Relaxed crystal structures

FeGe (P213), relaxed in OFR2:
{"group": "P2_13", "cell": {"a": 4.607}, "sites": [["Fe", "4a", 0.1348, 0.1348, 0.1348], ["Ge", "4a", 0.8415, 0.8415, 0.8415]]}
